Relaxed structures: I41/amd Sn(100) on C2/m Ti8Se3(20-1)

6 cells of Sn(100) on 2 of Ti8Se3(20-1), with [01-1] along [010]; the film is strained by +4.6% and −1.6% in the plane and −1.0% along its normal. The learned potential PET-MAD placed the film on the substrate, for up to three pairs of terminations. DFT then relaxed up to 6 Å on each side of the interface, with the rest of the substrate held and the rest of the film rigid, and the same atoms of each slab alone.

The interface (24 Se, 48 Sn and 64 Ti atoms), relaxed in r2SCAN+rVV10:
136
Lattice="-6.8573 0 0 -1.7143 -16.7453 0 0 0 35.84" pbc="T T F"
Se -5.146 -6.487 6.967
Se -1.718 -6.487 6.967
Ti -6.861 -8.263 7.24
Ti -3.432 -8.263 7.24
Se -5.142 -0.848 7.282
Se -1.714 -0.848 7.282
Ti -6.857 -11.89 7.429
Ti -3.428 -11.89 7.429
Se -5.143 -10.072 7.66
Se -1.715 -10.072 7.66
Ti -6.856 -2.626 7.958
Ti -3.428 -2.626 7.958
Se -6.858 -14.283 8.116
Se -3.43 -14.283 8.116
Ti -5.142 -16.179 8.659
Ti -1.714 -16.179 8.659
Ti -5.142 -4.704 8.814
Ti -1.714 -4.704 8.814
Ti -5.144 -7.952 9.376
Ti -1.716 -7.952 9.376
Ti -5.145 -12.82 9.475
Ti -1.716 -12.82 9.475
Ti -6.86 -10.307 9.676
Ti -3.431 -10.307 9.676
Ti -5.14 -1.531 9.868
Ti -1.712 -1.531 9.868
Se -6.858 -6.103 10.132
Se -3.429 -6.103 10.132
Ti -6.857 -14.951 10.72
Ti -3.428 -14.951 10.72
Ti -6.858 -3.501 10.687
Ti -3.429 -3.501 10.687
Se -6.858 -12.338 11.375
Se -3.43 -12.338 11.375
Ti -6.857 -0.19 11.468
Ti -3.428 -0.19 11.468
Ti -6.859 -8.21 11.658
Ti -3.43 -8.21 11.658
Ti -5.143 -10.453 11.994
Ti -1.714 -10.453 11.994
Ti -5.143 -5.784 12.03
Ti -1.714 -5.784 12.03
Ti -5.143 -2.339 12.645
Ti -1.714 -2.339 12.645
Ti -5.143 -13.749 12.758
Ti -1.714 -13.749 12.758
Se -6.857 -4.189 13.251
Se -3.429 -4.189 13.251
Ti -6.859 -15.775 13.49
Ti -3.429 -15.775 13.489
Se -5.143 -8.248 13.533
Se -1.714 -8.249 13.525
Se -6.858 -0.915 14.019
Se -3.43 -0.916 14.017
Se -5.144 -11.689 14.299
Se -1.715 -11.687 14.305
Ti -6.857 -6.57 14.325
Ti -3.426 -6.568 14.312
Ti -6.856 -9.796 14.792
Ti -3.427 -9.795 14.792
Ti -5.141 -4.524 15.195
Ti -1.716 -4.521 15.192
Ti -6.859 -13.333 15.405
Ti -3.434 -13.324 15.412
Ti -5.142 -15.694 15.748
Ti -1.723 -15.682 15.745
Ti -5.147 -1.263 15.948
Ti -1.716 -1.263 15.95
Ti -5.119 -7.778 16.14
Ti -1.722 -7.785 16.116
Se -6.857 -3.142 16.506
Se -3.435 -3.14 16.506
Ti -5.157 -10.999 16.82
Ti -1.705 -11.007 16.836
Ti -6.867 -5.736 17.207
Ti -3.403 -5.734 17.248
Se -5.151 -13.673 17.372
Se -1.715 -13.651 17.373
Ti -6.875 -9.062 17.751
Ti -3.403 -9.08 17.788
Ti -6.89 -15.601 17.954
Ti -3.422 -15.571 17.988
Ti -6.878 -1.169 18.23
Ti -3.425 -1.135 18.197
Ti -5.145 -3.677 18.323
Ti -1.72 -3.649 18.316
Ti -3.466 -12.193 18.609
Ti -6.828 -12.253 18.673
Sn -1.684 -7.09 19.12
Sn -5.156 -7.05 19.091
Sn -5.17 -10.169 19.787
Sn -1.689 -10.181 19.85
Sn -5.254 -15.9 20.337
Sn -1.692 -15.993 20.391
Sn -3.418 -4.706 20.351
Sn -6.897 -4.629 20.357
Sn -5.116 -1.839 20.451
Sn -1.772 -1.788 20.489
Sn -1.851 -13.11 20.785
Sn -5.121 -12.917 21.011
Sn -4.934 -8.126 22.097
Sn -0.935 -6.957 22.339
Sn -2.183 -9.691 22.721
Sn -3.495 -5.505 23.175
Sn -2.176 -16.417 23.337
Sn -5.107 -15.484 23.269
Sn -6.372 -4.352 23.336
Sn -2.021 -2.553 23.347
Sn -4.878 -1.508 23.34
Sn -7.577 -13.59 23.438
Sn -6.247 -10.643 23.371
Sn -3.592 -12.261 23.478
Sn -5.745 -16.421 26.22
Sn -1.717 -15.245 26.226
Sn -4.316 -13.63 26.22
Sn -7.146 -12.454 26.226
Sn -2.888 -10.839 26.22
Sn -5.717 -9.664 26.226
Sn -1.459 -8.048 26.22
Sn -4.288 -6.873 26.226
Sn -6.888 -5.257 26.22
Sn -2.86 -4.082 26.226
Sn -5.459 -2.466 26.22
Sn -1.431 -1.291 26.226
Sn -5.093 -15.145 28.949
Sn -3.665 -12.354 28.949
Sn -2.236 -9.563 28.949
Sn -0.807 -6.772 28.949
Sn -6.236 -3.981 28.949
Sn -4.807 -1.19 28.949
Sn -2.361 -16.504 28.96
Sn -7.79 -13.713 28.96
Sn -6.361 -10.922 28.96
Sn -4.932 -8.131 28.96
Sn -3.504 -5.34 28.96
Sn -2.075 -2.549 28.96

The slab of C2/m Ti8Se3(20-1) alone (24 Se and 64 Ti atoms), relaxed in r2SCAN+rVV10:
88
Lattice="-6.8573 0 0 -1.7143 -16.7453 0 0 0 25.6" pbc="T T F"
Se -5.146 -6.487 7.067
Se -1.718 -6.487 7.067
Ti -6.861 -8.263 7.341
Ti -3.432 -8.263 7.341
Se -5.142 -0.848 7.383
Se -1.714 -0.848 7.383
Ti -6.857 -11.89 7.529
Ti -3.428 -11.89 7.529
Se -5.143 -10.072 7.761
Se -1.715 -10.072 7.761
Ti -6.856 -2.626 8.059
Ti -3.428 -2.626 8.059
Se -6.858 -14.283 8.216
Se -3.43 -14.283 8.216
Ti -5.142 -16.179 8.76
Ti -1.714 -16.179 8.76
Ti -5.142 -4.704 8.915
Ti -1.714 -4.704 8.915
Ti -5.144 -7.952 9.476
Ti -1.716 -7.952 9.476
Ti -5.145 -12.82 9.575
Ti -1.716 -12.82 9.575
Ti -6.86 -10.307 9.776
Ti -3.431 -10.307 9.776
Ti -5.14 -1.531 9.969
Ti -1.712 -1.531 9.969
Se -6.858 -6.103 10.232
Se -3.429 -6.103 10.232
Ti -6.857 -14.951 10.821
Ti -3.428 -14.951 10.821
Ti -6.858 -3.501 10.788
Ti -3.429 -3.501 10.788
Se -6.858 -12.338 11.476
Se -3.43 -12.338 11.476
Ti -6.857 -0.19 11.569
Ti -3.428 -0.19 11.569
Ti -6.859 -8.21 11.759
Ti -3.43 -8.21 11.759
Ti -5.143 -10.453 12.094
Ti -1.714 -10.453 12.094
Ti -5.143 -5.784 12.13
Ti -1.714 -5.784 12.13
Ti -5.143 -2.339 12.746
Ti -1.714 -2.339 12.746
Ti -5.143 -13.749 12.859
Ti -1.714 -13.749 12.859
Se -6.857 -4.189 13.352
Se -3.429 -4.189 13.352
Ti -6.857 -15.771 13.598
Ti -3.429 -15.771 13.598
Se -5.144 -8.243 13.622
Se -1.715 -8.243 13.622
Se -6.857 -0.907 14.126
Se -3.429 -0.907 14.126
Se -5.143 -11.696 14.386
Se -1.715 -11.696 14.386
Ti -6.858 -6.574 14.433
Ti -3.429 -6.574 14.433
Ti -6.858 -9.798 14.836
Ti -3.429 -9.798 14.836
Ti -5.143 -4.546 15.309
Ti -1.714 -4.546 15.309
Ti -6.857 -13.255 15.597
Ti -3.428 -13.255 15.597
Ti -5.143 -15.618 15.833
Ti -1.714 -15.618 15.833
Ti -5.143 -1.262 16.087
Ti -1.714 -1.262 16.087
Ti -5.143 -7.844 16.237
Ti -1.714 -7.844 16.237
Se -6.857 -3.162 16.613
Se -3.429 -3.162 16.613
Ti -5.143 -10.928 16.856
Ti -1.714 -10.928 16.856
Ti -6.857 -5.782 17.295
Ti -3.429 -5.782 17.295
Se -5.143 -13.621 17.584
Se -1.714 -13.621 17.584
Ti -6.857 -15.699 17.89
Ti -3.428 -15.699 17.89
Ti -6.857 -9.023 17.973
Ti -3.429 -9.023 17.973
Ti -6.857 -1.172 18.285
Ti -3.429 -1.172 18.285
Ti -5.143 -3.567 18.427
Ti -1.714 -3.567 18.427
Ti -6.857 -11.941 18.577
Ti -3.428 -11.941 18.577

The strained slab of I41/amd Sn(100) alone (48 Sn atoms), relaxed in r2SCAN+rVV10:
48
Lattice="-6.8573 0 0 -1.7143 -16.7453 0 0 0 21.6" pbc="T T F"
Sn -5.773 -16.556 6.585
Sn -1.629 -15.161 6.593
Sn -4.344 -13.767 6.59
Sn -7.059 -12.37 6.594
Sn -2.916 -10.974 6.589
Sn -5.63 -9.578 6.592
Sn -1.488 -8.182 6.588
Sn -4.201 -6.785 6.596
Sn -6.917 -5.392 6.588
Sn -2.775 -3.996 6.594
Sn -5.486 -2.603 6.588
Sn -1.344 -1.206 6.593
Sn -2.322 -16.515 9.318
Sn -5.082 -15.206 9.311
Sn -7.752 -13.725 9.316
Sn -3.654 -12.414 9.312
Sn -6.326 -10.935 9.314
Sn -2.226 -9.623 9.311
Sn -4.896 -8.145 9.316
Sn -0.796 -6.833 9.31
Sn -3.465 -5.353 9.32
Sn -6.219 -4.042 9.31
Sn -2.035 -2.563 9.316
Sn -4.793 -1.252 9.309
Sn -5.721 -16.461 12.274
Sn -1.693 -15.286 12.28
Sn -4.293 -13.67 12.274
Sn -7.122 -12.495 12.28
Sn -2.864 -10.879 12.274
Sn -5.694 -9.704 12.28
Sn -1.436 -8.088 12.274
Sn -4.265 -6.913 12.28
Sn -6.864 -5.298 12.274
Sn -2.836 -4.122 12.28
Sn -5.436 -2.507 12.274
Sn -1.408 -1.331 12.28
Sn -2.337 -16.544 15.014
Sn -5.07 -15.185 15.004
Sn -7.766 -13.753 15.014
Sn -3.641 -12.394 15.004
Sn -6.338 -10.962 15.014
Sn -2.212 -9.603 15.004
Sn -4.909 -8.171 15.014
Sn -0.784 -6.812 15.004
Sn -3.48 -5.381 15.014
Sn -6.213 -4.022 15.004
Sn -2.052 -2.59 15.014
Sn -4.784 -1.231 15.004

The interface (24 Se, 48 Sn and 64 Ti atoms), relaxed in r2SCAN+rVV10:
136
Lattice="-6.8573 0 0 -1.7143 -16.7453 0 0 0 35.84" pbc="T T F"
Ti -5.145 -13.981 6.777
Ti -1.716 -13.981 6.777
Se -5.146 -6.563 7.314
Se -1.718 -6.563 7.314
Ti -6.858 -11.959 7.509
Ti -3.43 -11.959 7.509
Ti -6.86 -8.35 7.589
Ti -3.431 -8.35 7.589
Se -5.144 -0.806 7.568
Se -1.715 -0.806 7.568
Se -5.143 -10.162 8.076
Se -1.714 -10.162 8.076
Ti -6.858 -2.614 8.29
Ti -3.429 -2.614 8.29
Se -6.86 -14.29 8.598
Se -3.431 -14.29 8.598
Ti -5.144 -16.178 9.002
Ti -1.715 -16.178 9.002
Ti -5.142 -4.718 9.123
Ti -1.714 -4.718 9.123
Ti -5.144 -7.984 9.721
Ti -1.715 -7.984 9.721
Ti -5.145 -12.716 9.781
Ti -1.716 -12.716 9.781
Ti -6.859 -10.302 10.048
Ti -3.43 -10.302 10.048
Ti -5.14 -1.547 10.18
Ti -1.712 -1.547 10.18
Se -6.858 -6.111 10.459
Se -3.429 -6.111 10.459
Ti -6.858 -3.506 11.011
Ti -3.43 -3.506 11.011
Ti -6.857 -14.951 11.102
Ti -3.429 -14.951 11.102
Se -6.858 -12.338 11.706
Se -3.429 -12.338 11.706
Ti -6.857 -0.211 11.801
Ti -3.428 -0.211 11.801
Ti -6.857 -8.197 12.006
Ti -3.429 -8.197 12.006
Ti -5.143 -10.453 12.331
Ti -1.714 -10.453 12.331
Ti -5.143 -5.784 12.366
Ti -1.714 -5.784 12.366
Ti -5.143 -2.339 12.982
Ti -1.714 -2.339 12.982
Ti -5.143 -13.749 13.095
Ti -1.714 -13.749 13.095
Se -6.856 -4.193 13.586
Se -3.428 -4.198 13.586
Ti -6.859 -15.765 13.853
Ti -3.43 -15.766 13.85
Se -5.135 -8.263 13.891
Se -1.722 -8.26 13.893
Se -6.858 -0.909 14.354
Se -3.429 -0.91 14.354
Se -5.146 -11.68 14.632
Se -1.723 -11.679 14.629
Ti -6.853 -6.58 14.671
Ti -3.429 -6.581 14.697
Ti -6.862 -9.818 15.124
Ti -3.435 -9.817 15.23
Ti -5.141 -4.512 15.529
Ti -1.708 -4.516 15.531
Ti -6.867 -13.353 15.694
Ti -3.443 -13.36 15.683
Ti -5.138 -15.668 16.096
Ti -1.731 -15.668 16.097
Ti -5.143 -1.234 16.269
Ti -1.717 -1.236 16.273
Ti -5.18 -7.851 16.536
Ti -1.659 -7.849 16.54
Se -6.855 -3.098 16.834
Se -3.425 -3.102 16.836
Ti -5.284 -10.957 17.187
Ti -1.583 -10.936 17.171
Ti -6.832 -5.708 17.531
Ti -3.434 -5.712 17.496
Se -5.151 -13.539 17.64
Se -1.739 -13.527 17.632
Ti -3.439 -9.131 18.191
Ti -6.87 -15.382 18.349
Ti -3.453 -15.408 18.393
Ti -6.864 -9.087 18.489
Ti -3.452 -1.062 18.512
Ti -6.833 -1.03 18.492
Ti -5.143 -3.687 18.628
Ti -1.704 -3.668 18.633
Sn -5.105 -7.034 19.438
Sn -1.74 -6.992 19.356
Sn -5.016 -10.75 20.09
Sn -1.898 -10.741 20.088
Sn -6.943 -13.17 20.639
Sn -3.424 -4.664 20.639
Sn -5.226 -15.911 20.701
Sn -1.687 -15.898 20.675
Sn -3.524 -13.335 20.698
Sn -6.868 -4.696 20.653
Sn -1.702 -1.755 20.687
Sn -5.16 -1.845 20.758
Sn -1.317 -8.404 22.045
Sn -4.299 -7.21 22.45
Sn -5.506 -9.994 22.889
Sn -6.83 -5.697 23.38
Sn -4.083 -13.667 23.54
Sn -6.973 -12.617 23.528
Sn -2.633 -10.857 23.526
Sn -2.837 -4.51 23.543
Sn -5.576 -16.511 23.573
Sn -1.619 -15.511 23.554
Sn -5.412 -2.756 23.567
Sn -1.404 -1.608 23.562
Sn -2.19 -16.651 26.38
Sn -5.02 -15.476 26.386
Sn -7.619 -13.86 26.38
Sn -3.591 -12.685 26.386
Sn -6.191 -11.069 26.38
Sn -2.162 -9.894 26.386
Sn -4.762 -8.279 26.38
Sn -0.734 -7.103 26.386
Sn -3.333 -5.488 26.38
Sn -6.162 -4.312 26.386
Sn -1.905 -2.697 26.38
Sn -4.734 -1.521 26.386
Sn -5.664 -16.734 29.12
Sn -8.396 -15.375 29.109
Sn -4.235 -13.943 29.12
Sn -6.967 -12.584 29.109
Sn -2.806 -11.152 29.12
Sn -5.539 -9.793 29.109
Sn -1.378 -8.361 29.12
Sn -4.11 -7.003 29.109
Sn -6.806 -5.571 29.12
Sn -2.681 -4.212 29.109
Sn -5.378 -2.78 29.12
Sn -1.253 -1.421 29.109

The slab of C2/m Ti8Se3(20-1) alone (24 Se and 64 Ti atoms), relaxed in r2SCAN+rVV10:
88
Lattice="-6.8573 0 0 -1.7143 -16.7453 0 0 0 25.6" pbc="T T F"
Ti -5.145 -13.981 6.893
Ti -1.716 -13.981 6.893
Se -5.146 -6.563 7.43
Se -1.718 -6.563 7.43
Ti -6.858 -11.959 7.625
Ti -3.43 -11.959 7.625
Ti -6.86 -8.35 7.705
Ti -3.431 -8.35 7.705
Se -5.144 -0.806 7.684
Se -1.715 -0.806 7.684
Se -5.143 -10.162 8.192
Se -1.714 -10.162 8.192
Ti -6.858 -2.614 8.406
Ti -3.429 -2.614 8.406
Se -6.86 -14.29 8.714
Se -3.431 -14.29 8.714
Ti -5.144 -16.178 9.118
Ti -1.715 -16.178 9.118
Ti -5.142 -4.718 9.238
Ti -1.714 -4.718 9.238
Ti -5.144 -7.984 9.837
Ti -1.715 -7.984 9.837
Ti -5.145 -12.716 9.897
Ti -1.716 -12.716 9.897
Ti -6.859 -10.302 10.164
Ti -3.43 -10.302 10.164
Ti -5.14 -1.547 10.296
Ti -1.712 -1.547 10.296
Se -6.858 -6.111 10.575
Se -3.429 -6.111 10.575
Ti -6.858 -3.506 11.127
Ti -3.43 -3.506 11.127
Ti -6.857 -14.951 11.218
Ti -3.429 -14.951 11.218
Se -6.858 -12.338 11.821
Se -3.429 -12.338 11.821
Ti -6.857 -0.211 11.916
Ti -3.428 -0.211 11.916
Ti -6.857 -8.197 12.122
Ti -3.429 -8.197 12.122
Ti -5.143 -10.453 12.446
Ti -1.714 -10.453 12.446
Ti -5.143 -5.784 12.482
Ti -1.714 -5.784 12.482
Ti -5.143 -2.339 13.098
Ti -1.714 -2.339 13.098
Ti -5.143 -13.749 13.211
Ti -1.714 -13.749 13.211
Se -6.857 -4.192 13.701
Se -3.429 -4.199 13.703
Ti -6.857 -15.766 13.976
Ti -3.429 -15.77 13.964
Se -5.133 -8.257 13.98
Se -1.724 -8.258 13.98
Se -6.857 -0.913 14.471
Se -3.429 -0.913 14.471
Se -5.136 -11.686 14.769
Se -1.722 -11.687 14.769
Ti -6.857 -6.584 14.767
Ti -3.429 -6.584 14.816
Ti -6.857 -9.816 15.18
Ti -3.429 -9.81 15.32
Ti -5.143 -4.533 15.662
Ti -1.714 -4.534 15.662
Ti -6.857 -13.303 15.889
Ti -3.429 -13.311 15.889
Ti -5.136 -15.629 16.172
Ti -1.722 -15.631 16.173
Ti -5.145 -1.254 16.416
Ti -1.712 -1.254 16.416
Ti -5.167 -7.828 16.584
Ti -1.69 -7.829 16.585
Se -6.857 -3.137 16.963
Se -3.429 -3.134 16.953
Ti -5.36 -10.842 17.284
Ti -1.497 -10.841 17.284
Ti -6.858 -5.761 17.629
Ti -3.428 -5.744 17.656
Se -5.143 -13.543 17.882
Se -1.714 -13.543 17.881
Ti -6.856 -15.597 18.222
Ti -3.429 -15.606 18.228
Ti -3.43 -8.906 18.152
Ti -6.857 -8.787 18.442
Ti -6.854 -1.1 18.603
Ti -3.432 -1.099 18.601
Ti -5.132 -3.502 18.78
Ti -1.725 -3.5 18.781
